Relaxed structures from a DFT study of Mo(CO)(NO) adsorbed on Mo(110)

They can include metastable forms and reference structures, such as a clean host or a free molecule. Learned potentials proposed many of the starting structures, and made any amorphous part.

A slab (CMo65NO2), relaxed in rev-vdW-DF2 with the first 32 atoms held:
69
Lattice="10.9074 0 0 -3.6358 10.2836 0 0 0 22.5" pbc="T T F"
Mo 0 0 6
Mo 2.727 0 6
Mo 5.454 0 6
Mo 8.181 0 6
Mo -0.909 2.571 6
Mo 1.818 2.571 6
Mo 4.545 2.571 6
Mo 7.272 2.571 6
Mo -1.818 5.142 6
Mo 0.909 5.142 6
Mo 3.636 5.142 6
Mo 6.363 5.142 6
Mo -2.727 7.713 6
Mo 0 7.713 6
Mo 2.727 7.713 6
Mo 5.454 7.713 6
Mo 0.909 1.285 8.226
Mo 3.636 1.285 8.226
Mo 6.363 1.285 8.226
Mo 9.089 1.285 8.226
Mo 0 3.856 8.226
Mo 2.727 3.856 8.226
Mo 5.454 3.856 8.226
Mo 8.181 3.856 8.226
Mo -0.909 6.427 8.226
Mo 1.818 6.427 8.226
Mo 4.545 6.427 8.226
Mo 7.272 6.427 8.226
Mo -1.818 8.998 8.226
Mo 0.909 8.998 8.226
Mo 3.636 8.998 8.226
Mo 6.363 8.998 8.226
Mo 8.2 0.041 10.43
Mo 7.277 2.623 10.433
Mo 0.91 5.109 10.448
Mo -0.004 7.659 10.441
Mo 0.005 -0.001 10.454
Mo -0.896 2.576 10.463
Mo 1.826 2.566 10.469
Mo 4.558 2.576 10.466
Mo 3.634 5.141 10.524
Mo 9.086 5.14 10.469
Mo 6.352 5.177 10.457
Mo 2.719 7.7 10.473
Mo 5.441 7.72 10.472
Mo 8.169 7.71 10.468
Mo -0.915 10.25 10.454
Mo 1.825 10.277 10.456
Mo 3.581 1.215 12.609
Mo 0.902 1.272 12.611
Mo 6.429 1.33 12.642
Mo 9.126 1.291 12.587
Mo 0.036 3.857 12.597
Mo 8.158 3.86 12.576
Mo -0.89 6.417 12.581
Mo 7.209 6.42 12.597
Mo -1.843 8.978 12.594
Mo 0.857 8.966 12.647
Mo 6.363 9.004 12.618
Mo 3.725 9.053 12.621
Mo 2.698 3.85 12.682
Mo 5.438 3.823 12.701
Mo 1.8 6.403 12.703
Mo 4.534 6.449 12.712
N 2.461 8.335 14.054
C 4.831 1.992 14.245
O 2.93 6.973 14.341
O 4.347 3.212 14.448
Mo 5.463 0.07 14.48

A slab (CMo65NO2), relaxed in rev-vdW-DF2 with the first 32 atoms held:
69
Lattice="10.9074 0 0 -3.6358 10.2836 0 0 0 22.5" pbc="T T F"
Mo 0 0 6
Mo 2.727 0 6
Mo 5.454 0 6
Mo 8.181 0 6
Mo -0.909 2.571 6
Mo 1.818 2.571 6
Mo 4.545 2.571 6
Mo 7.272 2.571 6
Mo -1.818 5.142 6
Mo 0.909 5.142 6
Mo 3.636 5.142 6
Mo 6.363 5.142 6
Mo -2.727 7.713 6
Mo 0 7.713 6
Mo 2.727 7.713 6
Mo 5.454 7.713 6
Mo 0.909 1.285 8.226
Mo 3.636 1.285 8.226
Mo 6.363 1.285 8.226
Mo 9.089 1.285 8.226
Mo 0 3.856 8.226
Mo 2.727 3.856 8.226
Mo 5.454 3.856 8.226
Mo 8.181 3.856 8.226
Mo -0.909 6.427 8.226
Mo 1.818 6.427 8.226
Mo 4.545 6.427 8.226
Mo 7.272 6.427 8.226
Mo -1.818 8.998 8.226
Mo 0.909 8.998 8.226
Mo 3.636 8.998 8.226
Mo 6.363 8.998 8.226
Mo -0.902 2.612 10.441
Mo 3.651 5.104 10.446
Mo -1.812 5.165 10.45
Mo 2.729 7.661 10.449
Mo 1.794 10.255 10.432
Mo 0.004 0.015 10.454
Mo 2.716 0.001 10.451
Mo 8.178 0.012 10.457
Mo 1.823 2.571 10.466
Mo 4.547 2.57 10.46
Mo 7.276 2.589 10.471
Mo 0.911 5.142 10.475
Mo 6.364 5.133 10.517
Mo -0.011 7.71 10.465
Mo 5.447 7.713 10.473
Mo 8.167 7.72 10.467
Mo 0.935 1.288 12.595
Mo 3.623 1.294 12.627
Mo 6.222 1.285 12.599
Mo -0.026 3.867 12.585
Mo 2.806 3.877 12.593
Mo -0.942 6.425 12.598
Mo 1.838 6.45 12.573
Mo 7.312 6.458 12.623
Mo -1.816 9.004 12.616
Mo 0.866 9.01 12.587
Mo 3.589 9.028 12.63
Mo 9.138 1.29 12.656
Mo 8.227 3.837 12.699
Mo 5.458 3.914 12.734
Mo 6.404 9.03 12.662
Mo 4.585 6.497 12.76
N 7.514 1.929 14.036
C 4.995 7.925 14.163
O 7.117 3.271 14.381
Mo 4.487 10.275 14.53
O 5.156 8.502 15.318

A slab (CMo65NO2), relaxed in rev-vdW-DF2 with the first 32 atoms held:
69
Lattice="10.9074 0 0 -3.6358 10.2836 0 0 0 22.5" pbc="T T F"
Mo 0 0 6
Mo 2.727 0 6
Mo 5.454 0 6
Mo 8.181 0 6
Mo -0.909 2.571 6
Mo 1.818 2.571 6
Mo 4.545 2.571 6
Mo 7.272 2.571 6
Mo -1.818 5.142 6
Mo 0.909 5.142 6
Mo 3.636 5.142 6
Mo 6.363 5.142 6
Mo -2.727 7.713 6
Mo 0 7.713 6
Mo 2.727 7.713 6
Mo 5.454 7.713 6
Mo 0.909 1.285 8.226
Mo 3.636 1.285 8.226
Mo 6.363 1.285 8.226
Mo 9.089 1.285 8.226
Mo 0 3.856 8.226
Mo 2.727 3.856 8.226
Mo 5.454 3.856 8.226
Mo 8.181 3.856 8.226
Mo -0.909 6.427 8.226
Mo 1.818 6.427 8.226
Mo 4.545 6.427 8.226
Mo 7.272 6.427 8.226
Mo -1.818 8.998 8.226
Mo 0.909 8.998 8.226
Mo 3.636 8.998 8.226
Mo 6.363 8.998 8.226
Mo 8.206 0.036 10.421
Mo 7.269 2.625 10.441
Mo 0.899 5.122 10.441
Mo -0.012 7.668 10.437
Mo -0.896 2.576 10.466
Mo 1.827 2.56 10.471
Mo 4.557 2.568 10.472
Mo 3.645 5.137 10.518
Mo 9.082 5.143 10.468
Mo 6.347 5.171 10.455
Mo 2.716 7.697 10.468
Mo 5.444 7.714 10.471
Mo 8.169 7.71 10.47
Mo -3.626 10.281 10.457
Mo -0.908 10.262 10.466
Mo 1.826 10.275 10.451
Mo 0.921 1.272 12.614
Mo 6.434 1.294 12.606
Mo 9.123 1.277 12.589
Mo 2.669 3.84 12.592
Mo 0.008 3.867 12.594
Mo 8.144 3.863 12.566
Mo -0.892 6.416 12.584
Mo 7.209 6.424 12.602
Mo -1.835 8.997 12.607
Mo 3.731 9.019 12.615
Mo 6.357 9.001 12.616
Mo 3.618 1.268 12.673
Mo 1.774 6.437 12.689
Mo 4.539 6.41 12.717
Mo 0.848 8.973 12.653
Mo 5.417 3.804 12.806
N 2.479 8.264 14.037
C 5.034 1.998 14.314
O 2.962 6.895 14.326
Mo 5.518 0.015 14.476
O 4.97 3.216 14.767

A slab (CMo65NO2), relaxed in rev-vdW-DF2 with the first 32 atoms held:
69
Lattice="10.9074 0 0 -3.6358 10.2836 0 0 0 22.5" pbc="T T F"
Mo 0 0 6
Mo 2.727 0 6
Mo 5.454 0 6
Mo 8.181 0 6
Mo -0.909 2.571 6
Mo 1.818 2.571 6
Mo 4.545 2.571 6
Mo 7.272 2.571 6
Mo -1.818 5.142 6
Mo 0.909 5.142 6
Mo 3.636 5.142 6
Mo 6.363 5.142 6
Mo -2.727 7.713 6
Mo 0 7.713 6
Mo 2.727 7.713 6
Mo 5.454 7.713 6
Mo 0.909 1.285 8.226
Mo 3.636 1.285 8.226
Mo 6.363 1.285 8.226
Mo 9.089 1.285 8.226
Mo 0 3.856 8.226
Mo 2.727 3.856 8.226
Mo 5.454 3.856 8.226
Mo 8.181 3.856 8.226
Mo -0.909 6.427 8.226
Mo 1.818 6.427 8.226
Mo 4.545 6.427 8.226
Mo 7.272 6.427 8.226
Mo -1.818 8.998 8.226
Mo 0.909 8.998 8.226
Mo 3.636 8.998 8.226
Mo 6.363 8.998 8.226
Mo 0.02 0.049 10.415
Mo -0.896 2.601 10.432
Mo 0.885 5.144 10.45
Mo 3.62 5.101 10.444
Mo 2.715 7.676 10.442
Mo 2.747 0.001 10.466
Mo 8.199 0.004 10.463
Mo 4.574 2.54 10.472
Mo 1.828 2.568 10.462
Mo 7.284 2.558 10.47
Mo 6.335 5.145 10.495
Mo 9.062 5.161 10.47
Mo -0.005 7.716 10.451
Mo 5.448 7.693 10.483
Mo -2.735 7.753 10.46
Mo 1.836 10.276 10.47
Mo 2.684 3.83 12.542
Mo 0.913 1.285 12.568
Mo 3.685 1.261 12.602
Mo 9.113 1.329 12.638
Mo -0.022 3.859 12.588
Mo 8.208 3.902 12.598
Mo -0.924 6.435 12.608
Mo 1.751 6.412 12.596
Mo 3.604 8.913 12.612
Mo -1.782 8.993 12.609
Mo 0.911 8.998 12.611
Mo 6.448 9.146 12.643
Mo 6.375 1.337 12.74
Mo 5.576 3.775 12.674
Mo 4.352 6.318 12.722
Mo 7.247 6.412 12.735
O 5.019 5.044 14.324
N 5.873 6.17 14.263
C 4.7 10.028 14.254
O 7.845 0.969 14.389
Mo 5.389 8.128 14.5

A slab (CMo65NO2), relaxed in rev-vdW-DF2 with the first 32 atoms held:
69
Lattice="10.9074 0 0 -3.6358 10.2836 0 0 0 22.5" pbc="T T F"
Mo 0 0 6
Mo 2.727 0 6
Mo 5.454 0 6
Mo 8.181 0 6
Mo -0.909 2.571 6
Mo 1.818 2.571 6
Mo 4.545 2.571 6
Mo 7.272 2.571 6
Mo -1.818 5.142 6
Mo 0.909 5.142 6
Mo 3.636 5.142 6
Mo 6.363 5.142 6
Mo -2.727 7.713 6
Mo 0 7.713 6
Mo 2.727 7.713 6
Mo 5.454 7.713 6
Mo 0.909 1.285 8.226
Mo 3.636 1.285 8.226
Mo 6.363 1.285 8.226
Mo 9.089 1.285 8.226
Mo 0 3.856 8.226
Mo 2.727 3.856 8.226
Mo 5.454 3.856 8.226
Mo 8.181 3.856 8.226
Mo -0.909 6.427 8.226
Mo 1.818 6.427 8.226
Mo 4.545 6.427 8.226
Mo 7.272 6.427 8.226
Mo -1.818 8.998 8.226
Mo 0.909 8.998 8.226
Mo 3.636 8.998 8.226
Mo 6.363 8.998 8.226
Mo 5.47 0.04 10.444
Mo 9.986 2.541 10.432
Mo 9.07 5.093 10.415
Mo 2.739 7.75 10.442
Mo 4.568 10.281 10.45
Mo 1.806 2.584 10.47
Mo 4.516 2.602 10.472
Mo 7.262 2.574 10.462
Mo 0.891 5.138 10.463
Mo 3.618 5.15 10.47
Mo 6.343 5.14 10.466
Mo 0.006 7.732 10.483
Mo 5.459 7.709 10.451
Mo 8.189 7.672 10.46
Mo -3.608 10.265 10.47
Mo -0.881 10.28 10.495
Mo 6.406 1.312 12.542
Mo 0.882 1.24 12.598
Mo 9.112 1.283 12.588
Mo -0.024 3.813 12.638
Mo 5.405 3.88 12.602
Mo 8.177 3.856 12.568
Mo -0.994 6.28 12.642
Mo 4.543 6.427 12.611
Mo 7.236 6.432 12.609
Mo 1.849 6.513 12.612
Mo 3.703 9.013 12.596
Mo 6.379 8.991 12.608
Mo 3.514 1.367 12.674
Mo 2.716 3.804 12.74
Mo -1.792 9.012 12.734
Mo 1.103 9.108 12.723
O 4.071 0.098 14.324
C 0.751 5.399 14.254
N -0.419 9.256 14.263
O 1.244 4.175 14.387
Mo 0.062 7.298 14.501
